Relaxed crystal structures

Mg7MnGa8Al8O32 (C2), relaxed in r2SCAN:
{"group": "C2", "cell": {"a": 11.574, "b": 11.564, "c": 8.12, "beta": 89.95}, "sites": [["Mn", "2a", 0, 0.1219, 0], ["Mg", "2a", 0, 0.6241, 0], ["Mg", "2b", 0, 0.3755, 0.5], ["Mg", "2b", 0, 0.8761, 0.5], ["Mg", "4c", 0.125, -0.0003, 0.7493], ["Mg", "4c", 0.124, 0.4998, 0.7501], ["Ga", "4c", 0.1279, 0.127, 0.3772], ["Ga", "4c", 0.1265, 0.6269, 0.3757], ["Ga", "4c", 0.1275, 0.3739, 0.1254], ["Ga", "4c", 0.1279, 0.8711, 0.1262], ["Al", "4c", 0.2518, 0.1239, -0.0004], ["Al", "4c", 0.25, 0.3761, 0.4996], ["Al", "4c", 0.1247, 0.2503, 0.7488], ["Al", "4c", 0.1237, 0.75, 0.7499], ["O", "4c", 0.0105, 0.1327, 0.7387], ["O", "4c", 0.0092, 0.6327, 0.7469], ["O", "4c", 0.1381, 0.0056, 0.0019], ["O", "4c", 0.1313, 0.5096, 0.0027], ["O", "4c", 0.009, 0.3668, 0.753], ["O", "4c", 0.009, 0.8676, 0.753], ["O", "4c", 0.1324, 0.4908, 0.4974], ["O", "4c", 0.1333, 0.9902, 0.4975], ["O", "4c", 0.137, 0.2452, 0.9835], ["O", "4c", 0.1313, 0.7419, 0.9848], ["O", "4c", 0.1333, 0.2581, 0.5145], ["O", "4c", 0.1321, 0.7573, 0.5151], ["O", "4c", 0.2433, 0.1323, 0.7645], ["O", "4c", 0.2428, 0.6324, 0.7649], ["O", "4c", 0.2426, 0.3676, 0.7337], ["O", "4c", 0.2426, 0.8674, 0.7347]]}

LiGdMg6Ga8Al8O32 (P1), relaxed in r2SCAN:
{"group": "P1", "cell": {"a": 8.235, "b": 8.206, "c": 8.135, "alpha": 90.36, "beta": 90.42, "gamma": 90.58}, "sites": [["Gd", "1a", 0.1031, 0.1001, 0.9813], ["Li", "1a", 0.1408, 0.8597, 0.7297], ["Mg", "1a", 0.8673, 0.1295, 0.2581], ["Mg", "1a", 0.6245, 0.6244, 0.0001], ["Mg", "1a", 0.3749, 0.375, 0.4999], ["Mg", "1a", 0.8827, 0.8808, 0.5074], ["Mg", "1a", 0.6232, 0.3785, 0.7496], ["Mg", "1a", 0.3764, 0.6227, 0.2502], ["Ga", "1a", 0.2548, 0.9959, 0.3761], ["Ga", "1a", 0.9977, 0.261, 0.6187], ["Ga", "1a", 0.7524, 0.5033, 0.379], ["Ga", "1a", 0.5027, 0.7533, 0.6241], ["Ga", "1a", 0.5004, 0.2465, 0.125], ["Ga", "1a", 0.2455, 0.501, 0.8721], ["Ga", "1a", 0.9975, 0.7369, 0.1344], ["Ga", "1a", 0.7323, 0.9948, 0.8702], ["Al", "1a", 0.3786, 0.8626, -0.0039], ["Al", "1a", 0.8646, 0.3814, 0.0033], ["Al", "1a", 0.6249, 0.1267, 0.4988], ["Al", "1a", 0.1281, 0.6279, 0.5028], ["Al", "1a", 0.3773, 0.1214, 0.7414], ["Al", "1a", 0.125, 0.3757, 0.2519], ["Al", "1a", 0.8793, 0.6326, 0.7531], ["Al", "1a", 0.6266, 0.8735, 0.2521], ["O", "1a", 0.1473, 0.1248, 0.7197], ["O", "1a", 0.1185, 0.1425, 0.2617], ["O", "1a", 0.6458, 0.6259, 0.7469], ["O", "1a", 0.6243, 0.6425, 0.2543], ["O", "1a", 0.1509, 0.846, 0.0104], ["O", "1a", 0.8452, 0.1482, 1.0034], ["O", "1a", 0.6368, 0.3814, 0.0034], ["O", "1a", 0.3824, 0.6346, 0.9967], ["O", "1a", 0.376, 0.3562, 0.7528], ["O", "1a", 0.3563, 0.3737, 0.2461], ["O", "1a", 0.88, 0.8651, 0.7614], ["O", "1a", 0.8598, 0.8795, 0.2462], ["O", "1a", 0.6225, 0.3594, 0.4971], ["O", "1a", 0.3601, 0.6221, 0.5028], ["O", "1a", 0.1249, 0.8543, 0.4903], ["O", "1a", 0.8542, 0.1267, 0.5036], ["O", "1a", 0.3824, 0.1055, 0.9809], ["O", "1a", 0.1044, 0.3816, 0.0167], ["O", "1a", 0.8717, 0.6108, 0.9874], ["O", "1a", 0.609, 0.871, 0.0166], ["O", "1a", 0.3937, 0.124, 0.5099], ["O", "1a", 0.125, 0.3927, 0.4839], ["O", "1a", 0.8904, 0.6279, 0.5172], ["O", "1a", 0.6285, 0.8904, 0.4859], ["O", "1a", 0.3806, 0.8881, 0.764], ["O", "1a", 0.8871, 0.378, 0.2371], ["O", "1a", 0.8744, 0.389, 0.767], ["O", "1a", 0.392, 0.8738, 0.2347], ["O", "1a", 0.6086, 0.127, 0.7318], ["O", "1a", 0.1263, 0.6063, 0.2682], ["O", "1a", 0.1101, 0.6208, 0.734], ["O", "1a", 0.6226, 0.1104, 0.2656]]}

LiMg6ScGa8Al8O32 (P1), relaxed in r2SCAN:
{"group": "P1", "cell": {"a": 8.178, "b": 8.17, "c": 8.112, "alpha": 90.17, "beta": 90.28, "gamma": 90.24}, "sites": [["Sc", "1a", 0.1184, 0.1148, 0.9921], ["Li", "1a", 0.129, 0.8692, 0.7413], ["Mg", "1a", 0.8722, 0.1261, 0.2546], ["Mg", "1a", 0.6243, 0.6242, -0.0001], ["Mg", "1a", 0.3756, 0.376, 0.5006], ["Mg", "1a", 0.8807, 0.8787, 0.506], ["Mg", "1a", 0.624, 0.3769, 0.7497], ["Mg", "1a", 0.3761, 0.6241, 0.2508], ["Ga", "1a", 0.2548, 0.9961, 0.3753], ["Ga", "1a", 0.9987, 0.2578, 0.624], ["Ga", "1a", 0.7539, 0.5016, 0.3772], ["Ga", "1a", 0.5009, 0.7546, 0.6261], ["Ga", "1a", 0.5004, 0.2471, 0.1264], ["Ga", "1a", 0.2461, 0.501, 0.8713], ["Ga", "1a", 0.9984, 0.7437, 0.1301], ["Ga", "1a", 0.7417, 0.9952, 0.8713], ["Al", "1a", 0.3752, 0.8679, -0.0041], ["Al", "1a", 0.8705, 0.3781, 0.0014], ["Al", "1a", 0.6259, 0.1261, 0.5], ["Al", "1a", 0.1279, 0.6299, 0.5038], ["Al", "1a", 0.3747, 0.1214, 0.745], ["Al", "1a", 0.1253, 0.3764, 0.2523], ["Al", "1a", 0.8779, 0.6309, 0.7519], ["Al", "1a", 0.6265, 0.8734, 0.2512], ["O", "1a", 0.1424, 0.1265, 0.7433], ["O", "1a", 0.1225, 0.1417, 0.2521], ["O", "1a", 0.6431, 0.6237, 0.748], ["O", "1a", 0.624, 0.6415, 0.2528], ["O", "1a", 0.1435, 0.8711, 0.0094], ["O", "1a", 0.8701, 0.1421, 0.9984], ["O", "1a", 0.6408, 0.3769, 0.0033], ["O", "1a", 0.3775, 0.6388, 0.9976], ["O", "1a", 0.3769, 0.3562, 0.7528], ["O", "1a", 0.3572, 0.3756, 0.2473], ["O", "1a", 0.8767, 0.8595, 0.7553], ["O", "1a", 0.8582, 0.8783, 0.2484], ["O", "1a", 0.6233, 0.3583, 0.497], ["O", "1a", 0.3597, 0.623, 0.5029], ["O", "1a", 0.1242, 0.8574, 0.4925], ["O", "1a", 0.8574, 0.1257, 0.5031], ["O", "1a", 0.3759, 0.1094, 0.9843], ["O", "1a", 0.109, 0.3753, 0.0153], ["O", "1a", 0.8747, 0.6104, 0.9874], ["O", "1a", 0.6098, 0.8742, 0.0158], ["O", "1a", 0.3902, 0.1246, 0.5126], ["O", "1a", 0.1251, 0.39, 0.4848], ["O", "1a", 0.8905, 0.6259, 0.5158], ["O", "1a", 0.6261, 0.8905, 0.4855], ["O", "1a", 0.3787, 0.8899, 0.7654], ["O", "1a", 0.8891, 0.3756, 0.2356], ["O", "1a", 0.8744, 0.3897, 0.7671], ["O", "1a", 0.3912, 0.8746, 0.2337], ["O", "1a", 0.6101, 0.1259, 0.7344], ["O", "1a", 0.1256, 0.6088, 0.2661], ["O", "1a", 0.1101, 0.6219, 0.7351], ["O", "1a", 0.6243, 0.1108, 0.265]]}

Mg8FeGa8Al7O32 (C2), relaxed in r2SCAN:
{"group": "C2", "cell": {"a": 11.552, "b": 11.583, "c": 8.138, "beta": 90.04}, "sites": [["Fe", "2a", 0, 0.1215, 0], ["Al", "2a", 0, 0.6236, 0], ["Al", "2b", 0, 0.3765, 0.5], ["Al", "2b", 0, 0.8758, 0.5], ["Al", "4c", 0.1267, 0.2508, 0.2518], ["Al", "4c", 0.1262, 0.7498, 0.2502], ["Mg", "4c", 0.2506, 0.1243, 0.0002], ["Mg", "4c", 0.25, 0.376, 0.5008], ["Mg", "4c", 0.1265, -0.0004, 0.2512], ["Mg", "4c", 0.1261, 0.5, 0.25], ["Ga", "4c", 0.124, 0.1271, 0.6214], ["Ga", "4c", 0.1225, 0.627, 0.6245], ["Ga", "4c", 0.1237, 0.3746, 0.8744], ["Ga", "4c", 0.1242, 0.8695, 0.8728], ["O", "4c", 0.123, 0.0035, 0.9979], ["O", "4c", 0.1171, 0.5097, 0.9977], ["O", "4c", 0.241, 0.3674, 0.2508], ["O", "4c", 0.2408, 0.8671, 0.2487], ["O", "4c", 0.1173, 0.4913, 0.5024], ["O", "4c", 0.1176, 0.9902, 0.5022], ["O", "4c", 0.2412, 0.1327, 0.253], ["O", "4c", 0.2413, 0.6327, 0.2528], ["O", "4c", 0.0088, 0.133, 0.2454], ["O", "4c", 0.0074, 0.6325, 0.2351], ["O", "4c", 0.1182, 0.2586, 0.4854], ["O", "4c", 0.1174, 0.7571, 0.4848], ["O", "4c", 0.007, 0.368, 0.2651], ["O", "4c", 0.0071, 0.8673, 0.265], ["O", "4c", 0.1229, 0.2473, 0.0178], ["O", "4c", 0.1173, 0.7417, 0.0154]]}

EuMg7Ga8Al8O32 (C2), relaxed in r2SCAN:
{"group": "C2", "cell": {"a": 11.71, "b": 11.613, "c": 8.169, "beta": 90.26}, "sites": [["Eu", "2a", 0, 0.1112, 0], ["Mg", "2a", 0, 0.6247, 0], ["Mg", "2b", 0, 0.3746, 0.5], ["Mg", "2b", 0, 0.8772, 0.5], ["Mg", "4c", 0.132, -0.0016, 0.7416], ["Mg", "4c", 0.1233, 0.4995, 0.7504], ["Ga", "4c", 0.1288, 0.1271, 0.3804], ["Ga", "4c", 0.1241, 0.6269, 0.3783], ["Ga", "4c", 0.1279, 0.3746, 0.125], ["Ga", "4c", 0.1302, 0.8674, 0.128], ["Al", "4c", 0.2585, 0.123, -0.0031], ["Al", "4c", 0.2494, 0.3756, 0.4995], ["Al", "4c", 0.1281, 0.2513, 0.7443], ["Al", "4c", 0.1239, 0.7502, 0.7498], ["O", "4c", 0.0157, 0.1321, 0.7191], ["O", "4c", 0.0102, 0.6336, 0.7455], ["O", "4c", 0.1548, -0.004, -0.0044], ["O", "4c", 0.1262, 0.5102, 0.0032], ["O", "4c", 0.009, 0.3647, 0.7541], ["O", "4c", 0.0091, 0.8702, 0.7558], ["O", "4c", 0.1316, 0.4903, 0.4978], ["O", "4c", 0.1354, 0.9887, 0.4953], ["O", "4c", 0.1459, 0.2488, 0.9787], ["O", "4c", 0.129, 0.7405, 0.9842], ["O", "4c", 0.1355, 0.2596, 0.5128], ["O", "4c", 0.1311, 0.758, 0.5161], ["O", "4c", 0.2463, 0.1325, 0.7622], ["O", "4c", 0.2433, 0.6319, 0.7661], ["O", "4c", 0.2424, 0.3676, 0.7308], ["O", "4c", 0.2437, 0.8658, 0.7328]]}

Mg6CdMnGa8Al8O32 (P1), relaxed in r2SCAN:
{"group": "P1", "cell": {"a": 8.229, "b": 8.225, "c": 8.148, "alpha": 90.1, "beta": 90.06, "gamma": 90.16}, "sites": [["Cd", "1a", 0.1196, 0.1192, -0.0014], ["Mn", "1a", 0.1237, 0.8755, 0.7485], ["Mg", "1a", 0.8729, 0.1255, 0.2523], ["Mg", "1a", 0.6241, 0.6239, 0], ["Mg", "1a", 0.3751, 0.3753, 0.5], ["Mg", "1a", 0.8757, 0.8762, 0.4995], ["Mg", "1a", 0.6235, 0.3759, 0.7502], ["Mg", "1a", 0.3756, 0.6235, 0.2498], ["Ga", "1a", 0.2565, 0.9993, 0.3765], ["Ga", "1a", 0.9971, 0.2587, 0.6193], ["Ga", "1a", 0.7522, 0.5007, 0.376], ["Ga", "1a", 0.5028, 0.7521, 0.623], ["Ga", "1a", 0.5028, 0.247, 0.1262], ["Ga", "1a", 0.2472, 0.5007, 0.8748], ["Ga", "1a", 0.997, 0.7394, 0.13], ["Ga", "1a", 0.7374, 0.999, 0.874], ["Al", "1a", 0.3793, 0.8693, 0.0001], ["Al", "1a", 0.8691, 0.3775, 0.0014], ["Al", "1a", 0.6262, 0.1264, 0.4989], ["Al", "1a", 0.126, 0.625, 0.4997], ["Al", "1a", 0.3788, 0.1263, 0.7468], ["Al", "1a", 0.1248, 0.3762, 0.2524], ["Al", "1a", 0.8721, 0.6247, 0.7496], ["Al", "1a", 0.6264, 0.8734, 0.2507], ["O", "1a", 0.148, 0.1287, 0.726], ["O", "1a", 0.1197, 0.1459, 0.2712], ["O", "1a", 0.6418, 0.6216, 0.746], ["O", "1a", 0.6232, 0.642, 0.254], ["O", "1a", 0.1489, 0.855, 0.0091], ["O", "1a", 0.8555, 0.1463, 1.0001], ["O", "1a", 0.6395, 0.3804, 0.0035], ["O", "1a", 0.3807, 0.639, 0.9966], ["O", "1a", 0.3772, 0.3579, 0.7537], ["O", "1a", 0.3572, 0.375, 0.2463], ["O", "1a", 0.8686, 0.8576, 0.7534], ["O", "1a", 0.8581, 0.8767, 0.2465], ["O", "1a", 0.6228, 0.3585, 0.4968], ["O", "1a", 0.3583, 0.6232, 0.5031], ["O", "1a", 0.1227, 0.8544, 0.4889], ["O", "1a", 0.8557, 0.1238, 0.5031], ["O", "1a", 0.3905, 0.1059, 0.9816], ["O", "1a", 0.1052, 0.3895, 0.0186], ["O", "1a", 0.8714, 0.6109, 0.9849], ["O", "1a", 0.6111, 0.871, 0.0168], ["O", "1a", 0.3939, 0.1243, 0.5131], ["O", "1a", 0.1248, 0.3935, 0.4848], ["O", "1a", 0.8888, 0.6253, 0.5152], ["O", "1a", 0.626, 0.8893, 0.4843], ["O", "1a", 0.3837, 0.8898, 0.7651], ["O", "1a", 0.8879, 0.3762, 0.2362], ["O", "1a", 0.8735, 0.3891, 0.7652], ["O", "1a", 0.3915, 0.8751, 0.2355], ["O", "1a", 0.6107, 0.1268, 0.7319], ["O", "1a", 0.1251, 0.6083, 0.2675], ["O", "1a", 0.1079, 0.6176, 0.7332], ["O", "1a", 0.6247, 0.1098, 0.2659]]}

Mg6CdMnGa8Al8O32 (P1), relaxed in PBE0:
{"group": "P1", "cell": {"a": 8.224, "b": 8.221, "c": 8.148, "alpha": 90.07, "beta": 90.05, "gamma": 90.13}, "sites": [["Cd", "1a", 0.1202, 0.12, -0.0008], ["Mn", "1a", 0.124, 0.8751, 0.7483], ["Mg", "1a", 0.8728, 0.1256, 0.2524], ["Mg", "1a", 0.6242, 0.624, 0], ["Mg", "1a", 0.3751, 0.3753, 0.5001], ["Mg", "1a", 0.8753, 0.8759, 0.4993], ["Mg", "1a", 0.6236, 0.3758, 0.7502], ["Mg", "1a", 0.3755, 0.6237, 0.2498], ["Ga", "1a", 0.2565, 0.9993, 0.3767], ["Ga", "1a", 0.9973, 0.2585, 0.6195], ["Ga", "1a", 0.7522, 0.5007, 0.376], ["Ga", "1a", 0.5028, 0.7522, 0.623], ["Ga", "1a", 0.5029, 0.247, 0.1262], ["Ga", "1a", 0.2471, 0.5008, 0.8749], ["Ga", "1a", 0.9971, 0.7395, 0.1297], ["Ga", "1a", 0.7376, 0.9991, 0.8741], ["Al", "1a", 0.3794, 0.8697, 0.0002], ["Al", "1a", 0.8693, 0.3776, 0.0014], ["Al", "1a", 0.6262, 0.1263, 0.499], ["Al", "1a", 0.1258, 0.6248, 0.4996], ["Al", "1a", 0.3789, 0.1264, 0.747], ["Al", "1a", 0.1248, 0.3764, 0.2525], ["Al", "1a", 0.8719, 0.6245, 0.7495], ["Al", "1a", 0.6263, 0.8735, 0.2507], ["O", "1a", 0.148, 0.1291, 0.727], ["O", "1a", 0.1199, 0.1461, 0.2711], ["O", "1a", 0.6418, 0.6216, 0.7458], ["O", "1a", 0.6232, 0.6421, 0.2542], ["O", "1a", 0.1489, 0.856, 0.0094], ["O", "1a", 0.8561, 0.1462, -0.0001], ["O", "1a", 0.6397, 0.3803, 0.0037], ["O", "1a", 0.3804, 0.6393, 0.9964], ["O", "1a", 0.3771, 0.3579, 0.7539], ["O", "1a", 0.3572, 0.375, 0.2461], ["O", "1a", 0.8682, 0.8574, 0.7534], ["O", "1a", 0.858, 0.8765, 0.2463], ["O", "1a", 0.6229, 0.3584, 0.4966], ["O", "1a", 0.3582, 0.6234, 0.5033], ["O", "1a", 0.1226, 0.8543, 0.4885], ["O", "1a", 0.8557, 0.1239, 0.5033], ["O", "1a", 0.3907, 0.1062, 0.9816], ["O", "1a", 0.1054, 0.3898, 0.0187], ["O", "1a", 0.8717, 0.611, 0.9847], ["O", "1a", 0.6112, 0.8713, 0.0169], ["O", "1a", 0.3937, 0.1241, 0.5133], ["O", "1a", 0.1245, 0.3934, 0.4848], ["O", "1a", 0.8887, 0.6249, 0.5152], ["O", "1a", 0.6256, 0.8893, 0.4842], ["O", "1a", 0.3842, 0.8899, 0.7654], ["O", "1a", 0.8878, 0.3765, 0.2361], ["O", "1a", 0.8738, 0.3889, 0.7653], ["O", "1a", 0.3914, 0.8755, 0.2355], ["O", "1a", 0.6108, 0.1266, 0.7319], ["O", "1a", 0.1247, 0.6083, 0.2675], ["O", "1a", 0.1078, 0.6171, 0.7329], ["O", "1a", 0.6245, 0.1099, 0.266]]}

Mg7MnInGa7Al8O32 (P1), relaxed in r2SCAN:
{"group": "P1", "cell": {"a": 8.222, "b": 8.224, "c": 8.157, "alpha": 90.12, "beta": 89.95, "gamma": 90.03}, "sites": [["Mn", "1a", 0.1226, 0.1217, -0.0004], ["In", "1a", 0.7526, 0.5005, 0.3756], ["Mg", "1a", 0.1256, 0.8751, 0.7499], ["Mg", "1a", 0.8767, 0.1214, 0.2487], ["Mg", "1a", 0.6231, 0.6262, 0.9968], ["Mg", "1a", 0.3717, 0.373, 0.502], ["Mg", "1a", 0.8783, 0.8793, 0.5019], ["Mg", "1a", 0.6227, 0.3736, 0.7532], ["Mg", "1a", 0.372, 0.6263, 0.2476], ["Ga", "1a", 0.2551, 0.999, 0.3772], ["Ga", "1a", 1.0001, 0.2541, 0.6232], ["Ga", "1a", 0.5, 0.754, 0.625], ["Ga", "1a", 0.5011, 0.2458, 0.1247], ["Ga", "1a", 0.2484, 0.5015, 0.8743], ["Ga", "1a", 1, 0.7439, 0.1255], ["Ga", "1a", 0.7433, 0.9988, 0.8737], ["Al", "1a", 0.3755, 0.8729, -0.0009], ["Al", "1a", 0.8754, 0.3733, 0.9972], ["Al", "1a", 0.6236, 0.1228, 0.502], ["Al", "1a", 0.1287, 0.6281, 0.5026], ["Al", "1a", 0.3749, 0.1248, 0.7492], ["Al", "1a", 0.1282, 0.3729, 0.2488], ["Al", "1a", 0.877, 0.6285, 0.7528], ["Al", "1a", 0.6237, 0.877, 0.2476], ["O", "1a", 0.1432, 0.122, 0.7389], ["O", "1a", 0.1247, 0.1418, 0.2605], ["O", "1a", 0.6435, 0.6231, 0.7445], ["O", "1a", 0.6125, 0.6527, 0.2424], ["O", "1a", 0.1439, 0.8681, 0.0021], ["O", "1a", 0.869, 0.1424, 0.9951], ["O", "1a", 0.6425, 0.3787, 0.0049], ["O", "1a", 0.378, 0.6424, 0.9956], ["O", "1a", 0.3756, 0.3563, 0.7544], ["O", "1a", 0.359, 0.3764, 0.2472], ["O", "1a", 0.8781, 0.8599, 0.7557], ["O", "1a", 0.8581, 0.8749, 0.2474], ["O", "1a", 0.6123, 0.3475, 0.5079], ["O", "1a", 0.3596, 0.6226, 0.5022], ["O", "1a", 0.1261, 0.8582, 0.4984], ["O", "1a", 0.8564, 0.1251, 0.5019], ["O", "1a", 0.3818, 0.1086, 0.9832], ["O", "1a", 0.1122, 0.3814, 0.0135], ["O", "1a", 0.8739, 0.6098, 0.9857], ["O", "1a", 0.6097, 0.876, 0.0132], ["O", "1a", 0.3896, 0.1215, 0.5161], ["O", "1a", 0.1231, 0.3919, 0.4847], ["O", "1a", 0.8996, 0.6355, 0.5248], ["O", "1a", 0.6255, 0.8886, 0.4845], ["O", "1a", 0.3753, 0.889, 0.7649], ["O", "1a", 0.8993, 0.3651, 0.2255], ["O", "1a", 0.8757, 0.3904, 0.7638], ["O", "1a", 0.3878, 0.8782, 0.2334], ["O", "1a", 0.6092, 0.122, 0.7354], ["O", "1a", 0.1232, 0.6096, 0.2668], ["O", "1a", 0.1138, 0.6258, 0.7373], ["O", "1a", 0.6251, 0.1106, 0.2656]]}

Mg7MnScGa8Al7O32 (P1), relaxed in r2SCAN:
{"group": "P1", "cell": {"a": 8.218, "b": 8.218, "c": 8.173, "alpha": 90.01, "beta": 89.92, "gamma": 89.82}, "sites": [["Sc", "1a", 0.1216, 0.1221, 0.0001], ["Mn", "1a", 0.6286, 0.3709, 0.2492], ["Al", "1a", 0.624, 0.6249, -0.0014], ["Al", "1a", 0.3757, 0.3764, 0.5009], ["Al", "1a", 0.8759, 0.8759, 0.5001], ["Al", "1a", 0.3776, 0.1216, 0.2544], ["Al", "1a", 0.1235, 0.3796, 0.7464], ["Al", "1a", 0.8777, 0.6251, 0.2497], ["Al", "1a", 0.6233, 0.876, 0.7493], ["Mg", "1a", 0.3766, 0.8713, 0.0013], ["Mg", "1a", 0.8724, 0.3776, -0.0024], ["Mg", "1a", 0.6254, 0.1249, 0.5017], ["Mg", "1a", 0.1263, 0.626, 0.4988], ["Mg", "1a", 0.1271, 0.8707, 0.2535], ["Mg", "1a", 0.8702, 0.1274, 0.7465], ["Mg", "1a", 0.3739, 0.6262, 0.7498], ["Ga", "1a", 0.2508, 0.0026, 0.6203], ["Ga", "1a", 0.0057, 0.2504, 0.3815], ["Ga", "1a", 0.7496, 0.5063, 0.6257], ["Ga", "1a", 0.505, 0.7502, 0.3765], ["Ga", "1a", 0.4985, 0.2503, 0.8717], ["Ga", "1a", 0.2498, 0.5001, 0.1254], ["Ga", "1a", 0.994, 0.7442, 0.8717], ["Ga", "1a", 0.7446, 0.9906, 0.1263], ["O", "1a", 0.1277, 0.874, 0.9987], ["O", "1a", 0.8729, 0.1281, 0.0013], ["O", "1a", 0.6274, 0.3951, 0.9886], ["O", "1a", 0.3937, 0.6258, 0.0027], ["O", "1a", 0.6069, 0.117, 0.2538], ["O", "1a", 0.1265, 0.6092, 0.7471], ["O", "1a", 0.1084, 0.6273, 0.2497], ["O", "1a", 0.6254, 0.1064, 0.7501], ["O", "1a", 0.6072, 0.3731, 0.5104], ["O", "1a", 0.375, 0.6082, 0.4972], ["O", "1a", 0.1074, 0.8717, 0.5031], ["O", "1a", 0.8716, 0.108, 0.497], ["O", "1a", 0.3731, 0.8898, 0.2541], ["O", "1a", 0.892, 0.3751, 0.7458], ["O", "1a", 0.8832, 0.3927, 0.2518], ["O", "1a", 0.3907, 0.8743, 0.7471], ["O", "1a", 0.143, 0.1206, 0.2516], ["O", "1a", 0.1221, 0.1431, 0.7486], ["O", "1a", 0.642, 0.6318, 0.2335], ["O", "1a", 0.6248, 0.6419, 0.7642], ["O", "1a", 0.3775, 0.1402, 0.4864], ["O", "1a", 0.1409, 0.3782, 0.5151], ["O", "1a", 0.874, 0.6398, 0.4843], ["O", "1a", 0.6402, 0.874, 0.516], ["O", "1a", 0.368, 0.3591, 0.2663], ["O", "1a", 0.3593, 0.3749, 0.7352], ["O", "1a", 0.8761, 0.8605, 0.265], ["O", "1a", 0.8604, 0.8747, 0.7349], ["O", "1a", 0.3758, 0.1236, 0.0192], ["O", "1a", 0.1232, 0.3758, 0.9801], ["O", "1a", 0.8588, 0.6251, 0.0149], ["O", "1a", 0.6243, 0.8583, 0.9831]]}
